Relaxed structures: I4/m Ti4O5(100) on Fm-3m Co2FeSi(111)

1 cell of Ti4O5(100) on 2 of Co2FeSi(111), with [001] along [10-1]; the film is strained by +3.8% and −4.7% in the plane and −0.7% along its normal. The learned potential PET-MAD placed the film on the substrate, for up to three pairs of terminations. DFT then relaxed up to 6 Å on each side of the interface, with the rest of the substrate held and the rest of the film rigid, and the same atoms of each slab alone.

The interface (16 Co, 8 Fe, 20 O, 8 Si and 16 Ti atoms), relaxed in r2SCAN+rVV10:
68
Lattice="3.9508 0 0 0 6.843 0 0 0 40.32" pbc="T T F"
Co 0 0 7.375
Co 1.975 3.421 7.375
Si 1.975 1.141 8.181
Si 0 4.562 8.181
Co 0 2.281 8.988
Co 1.975 5.702 8.988
Fe 0 0 9.794
Fe 1.975 3.421 9.794
Co 1.975 1.141 10.6
Co 0 4.562 10.6
Si 0 2.281 11.407
Si 1.975 5.702 11.407
Co 0 0 12.213
Co 1.975 3.421 12.213
Fe 1.975 1.141 13.02
Fe 0 4.562 13.02
Co 0 2.281 13.826
Co 1.975 5.702 13.826
Si 1.975 3.422 14.636
Si 0 6.837 14.639
Co 1.976 1.139 15.435
Co 3.95 4.559 15.454
Fe 0.001 2.276 16.238
Fe 1.975 5.701 16.241
Co 1.976 3.431 17.022
Co 3.95 6.831 17.04
Si 1.975 1.147 17.863
Si 0 4.532 18.002
Co 0 2.26 18.596
Co 1.976 5.702 18.624
Fe 1.976 3.486 19.413
Fe 0 6.666 19.448
Ti 1.977 1.13 20.517
O 0.002 1.056 21.027
Ti 0.002 3.086 21.206
O 1.977 3.059 21.389
Ti 1.977 5.151 21.425
O 0.002 4.998 22.126
O 1.977 0.069 22.594
Ti 0.002 0.403 22.921
O 0.002 2.358 23.325
Ti 0.002 4.161 24.04
O 1.977 4.469 24.096
O 0.002 6.204 24.721
Ti 1.977 6.476 24.743
Ti 0.002 1.455 25.162
O 1.977 1.679 25.454
O 3.95 3.478 26.001
Ti 1.975 3.768 26.121
O 1.976 5.644 26.685
Ti 1.982 0.678 27.238
O 0.007 0.974 27.366
O 1.987 2.775 27.948
Ti 0.013 3.032 28.075
Ti 1.971 4.791 28.489
O 3.948 5.049 28.666
O 1.976 6.81 29.275
Ti 0.001 0.261 29.386
O 0.001 2.173 29.919
Ti 0.005 4.044 30.53
O 1.981 4.3 30.564
O 0.006 6.136 31.246
Ti 1.983 6.353 31.411
Ti 0.002 1.35 31.678
O 1.978 1.403 32.112
Ti 1.98 3.615 32.421
O 0.004 3.27 32.491
O 1.976 5.292 32.995

The slab of Fm-3m Co2FeSi(111) alone (16 Co, 8 Fe and 8 Si atoms), relaxed in r2SCAN+rVV10:
32
Lattice="3.9508 0 0 0 6.843 0 0 0 25.6" pbc="T T F"
Co 0 0 6.752
Co 1.975 3.421 6.752
Si 1.975 1.141 7.558
Si 0 4.562 7.558
Co 0 2.281 8.364
Co 1.975 5.702 8.364
Fe 0 0 9.171
Fe 1.975 3.421 9.171
Co 1.975 1.141 9.977
Co 0 4.562 9.977
Si 0 2.281 10.784
Si 1.975 5.702 10.784
Co 0 0 11.59
Co 1.975 3.421 11.59
Fe 1.975 1.141 12.397
Fe 0 4.562 12.397
Co 0 2.281 13.203
Co 1.975 5.702 13.203
Si 1.975 3.42 14.02
Si 0 6.841 14.02
Co 1.975 1.134 14.83
Co 0 4.556 14.83
Fe 0 2.273 15.608
Fe 1.975 5.695 15.608
Co 1.975 3.412 16.412
Co 0 6.833 16.412
Si 1.975 1.127 17.405
Si 0 4.548 17.405
Co 0 2.266 17.93
Co 1.975 5.688 17.93
Fe 1.976 3.411 18.742
Fe 0 6.832 18.742

The strained slab of I4/m Ti4O5(100) alone (20 O and 16 Ti atoms), relaxed in r2SCAN+rVV10:
36
Lattice="3.9508 0 0 0 6.843 0 0 0 25.6" pbc="T T F"
O 0.007 0.984 6.583
Ti 1.983 1.102 6.823
O 1.981 3.107 6.815
Ti 0.006 2.85 7.586
O 0.006 4.97 7.897
Ti 1.982 4.671 8.028
O 1.982 6.736 8.469
Ti 0.007 0.388 8.551
O 0.008 2.133 9.47
Ti 0.006 4.073 9.836
O 1.982 4.431 10.109
O 0.008 6.263 10.448
Ti 1.984 6.405 10.88
Ti 0.004 1.323 11.325
O 1.98 1.606 11.376
O 0.004 3.388 11.979
Ti 1.978 3.645 12.137
O 1.981 5.553 12.663
Ti 1.987 0.587 13.216
O 0.012 0.883 13.344
O 1.992 2.685 13.926
Ti 0.018 2.942 14.053
Ti 1.976 4.7 14.467
O 0.002 4.958 14.644
O 1.981 6.719 15.253
Ti 0.006 0.17 15.364
O 0.006 2.082 15.897
Ti 0.01 3.953 16.508
O 1.986 4.21 16.542
O 0.011 6.045 17.224
Ti 1.988 6.262 17.389
Ti 0.006 1.26 17.656
O 1.983 1.312 18.09
Ti 1.984 3.524 18.399
O 0.009 3.179 18.469
O 1.981 5.201 18.973

The interface (16 Co, 8 Fe, 20 O, 8 Si and 16 Ti atoms), relaxed in r2SCAN+rVV10:
68
Lattice="3.9508 0 0 0 6.843 0 0 0 38.4" pbc="T T F"
Si 1.975 1.141 6.528
Si 0 4.562 6.528
Co 0 2.281 7.334
Co 1.975 5.702 7.334
Fe 0 0 8.14
Fe 1.975 3.421 8.14
Co 1.975 1.141 8.947
Co 0 4.562 8.947
Si 0 2.281 9.753
Si 1.975 5.702 9.753
Co 0 0 10.56
Co 1.975 3.421 10.56
Fe 1.975 1.141 11.366
Fe 0 4.562 11.366
Co 0 2.281 12.173
Co 1.975 5.702 12.173
Si 0 0 12.979
Si 1.975 3.421 12.979
Co 1.975 1.139 13.785
Co 0 4.559 13.783
Fe 0 2.283 14.616
Fe 1.975 5.693 14.591
Co 1.975 3.422 15.393
Co 0 6.829 15.366
Si 1.975 1.151 16.204
Si 0 4.545 16.214
Co 0 2.279 17.019
Co 1.975 5.697 17.009
Fe 0 0.029 17.738
Fe 1.975 3.407 17.88
Co 1.975 1.141 18.54
Co 0 4.498 18.53
Ti 1.976 5.741 19.604
O 0 5.75 20.068
Ti 0 0.96 20.345
O 1.976 0.883 20.482
Ti 1.975 2.957 20.532
O 0 2.864 21.209
O 1.976 4.749 21.642
Ti 0 5.09 21.983
O 0.001 0.206 22.388
Ti 0 2.024 23.109
O 1.975 2.316 23.143
O 0.001 4.051 23.785
Ti 1.976 4.324 23.797
Ti 0 6.143 24.219
O 1.976 6.371 24.507
O 3.948 1.329 25.057
Ti 1.973 1.618 25.179
O 1.975 3.495 25.741
Ti 1.98 5.372 26.294
O 0.006 5.667 26.422
O 1.985 0.626 27.004
Ti 0.012 0.883 27.131
Ti 1.97 2.641 27.545
O 3.946 2.9 27.723
O 1.975 4.661 28.332
Ti 3.95 4.954 28.443
O 0 0.024 28.975
Ti 0.003 1.895 29.586
O 1.979 2.151 29.62
O 0.005 3.987 30.302
Ti 1.981 4.204 30.467
Ti 0 6.044 30.735
O 1.976 6.096 31.168
O 0.002 1.121 31.547
Ti 1.978 1.466 31.477
O 1.974 3.143 32.051

The slab of Fm-3m Co2FeSi(111) alone (16 Co, 8 Fe and 8 Si atoms), relaxed in r2SCAN+rVV10:
32
Lattice="3.9508 0 0 0 6.843 0 0 0 25.6" pbc="T T F"
Si 1.975 1.141 6.752
Si 0 4.562 6.752
Co 0 2.281 7.558
Co 1.975 5.702 7.558
Fe 0 0 8.364
Fe 1.975 3.421 8.364
Co 1.975 1.141 9.171
Co 0 4.562 9.171
Si 0 2.281 9.977
Si 1.975 5.702 9.977
Co 0 0 10.784
Co 1.975 3.421 10.784
Fe 1.975 1.141 11.59
Fe 0 4.562 11.59
Co 0 2.281 12.397
Co 1.975 5.702 12.397
Si 0 0 13.203
Si 1.975 3.421 13.203
Co 1.975 1.138 14.007
Co 0 4.559 14.007
Fe 0 2.277 14.829
Fe 1.975 5.699 14.829
Co 1.975 3.417 15.592
Co 0 6.838 15.592
Si 1.975 1.134 16.446
Si 0 4.556 16.446
Co 0 2.28 17.226
Co 1.975 5.702 17.226
Fe 1.975 3.417 17.987
Fe 0 6.838 17.987
Co 1.975 1.135 18.756
Co 0 4.557 18.756

The interface (16 Co, 8 Fe, 20 O, 8 Si and 16 Ti atoms), relaxed in r2SCAN+rVV10:
68
Lattice="3.9508 0 0 0 6.843 0 0 0 40.32" pbc="T T F"
Co 0 0 7.264
Co 1.975 3.421 7.264
Si 1.975 1.141 8.07
Si 0 4.562 8.07
Co 0 2.281 8.877
Co 1.975 5.702 8.877
Fe 0 0 9.683
Fe 1.975 3.421 9.683
Co 1.975 1.141 10.49
Co 0 4.562 10.49
Si 0 2.281 11.296
Si 1.975 5.702 11.296
Co 0 0 12.103
Co 1.975 3.421 12.103
Fe 1.975 1.141 12.909
Fe 0 4.562 12.909
Co 0 2.281 13.716
Co 1.975 5.702 13.716
Si 0 0 14.536
Si 1.975 3.421 14.521
Co 1.976 1.143 15.344
Co 0 4.56 15.324
Fe 0 2.271 16.111
Fe 1.975 5.712 16.137
Co 0 0.004 16.938
Co 1.976 3.424 16.908
Si 0 4.575 17.752
Si 1.976 1.106 17.95
Co 0 2.288 18.446
Co 1.976 5.688 18.506
Fe 1.976 3.28 19.258
Fe 0 0.1 19.382
Ti 0.001 4.539 20.399
O 1.976 4.396 20.925
Ti 1.976 6.662 21.103
O 0.001 6.394 21.367
O 1.976 1.577 22.09
Ti 1.977 3.336 22.6
O 0.001 3.811 22.665
O 1.976 5.754 23.097
Ti 0.001 5.822 23.466
Ti 1.974 0.737 24.007
O 3.95 1.038 23.977
O 1.974 2.798 24.624
Ti 3.949 3.078 24.652
O 3.948 4.953 25.288
Ti 0.001 0.026 25.793
O 1.977 0.344 26.056
O 0.007 2.107 26.582
Ti 1.984 2.385 26.733
Ti 3.939 4.143 27.177
O 1.964 4.429 27.329
O 3.945 6.231 27.908
Ti 1.971 6.519 28.034
O 1.97 1.509 28.604
Ti 1.977 3.395 29.104
O 0 3.674 29.285
O 1.976 5.518 29.827
Ti 0.001 5.695 30.039
O 3.948 0.894 30.547
Ti 1.972 0.689 30.581
O 1.975 2.806 31.11
Ti 0 2.995 31.351
O 3.944 4.789 31.893
Ti 3.943 6.693 32.351
O 1.969 6.808 32.655
Ti 1.971 1.915 32.888
O 3.948 1.951 33.169

The strained slab of I4/m Ti4O5(100) alone (20 O and 16 Ti atoms), relaxed in r2SCAN+rVV10:
36
Lattice="3.9508 0 0 0 6.843 0 0 0 25.6" pbc="T T F"
O 1.982 4.594 6.629
Ti 0.007 4.644 6.811
O 0.007 6.588 6.882
Ti 1.982 6.789 7.334
O 1.982 1.818 7.764
Ti 1.982 3.559 8.457
O 0.007 3.73 8.631
Ti 0.007 5.834 9.039
O 1.982 5.69 9.153
Ti 1.982 0.916 9.572
O 0.007 0.959 9.981
O 1.982 2.856 10.448
Ti 0.006 3.219 10.691
O 0.005 5.127 11.133
O 1.984 0.368 11.841
Ti 0.008 0.074 11.85
O 0.015 2.132 12.431
Ti 1.992 2.409 12.582
Ti 3.947 4.168 13.026
O 1.972 4.454 13.178
O 0.002 6.256 13.757
Ti 1.978 6.544 13.883
O 1.978 1.534 14.453
Ti 1.985 3.42 14.953
O 0.008 3.699 15.134
O 1.983 5.543 15.676
Ti 0.009 5.72 15.888
Ti 1.98 0.714 16.43
O 0.005 0.919 16.396
O 1.983 2.831 16.959
Ti 0.008 3.02 17.199
O 0.002 4.814 17.742
Ti 0 6.718 18.2
O 1.977 6.833 18.504
Ti 1.979 1.94 18.737
O 0.005 1.976 19.018
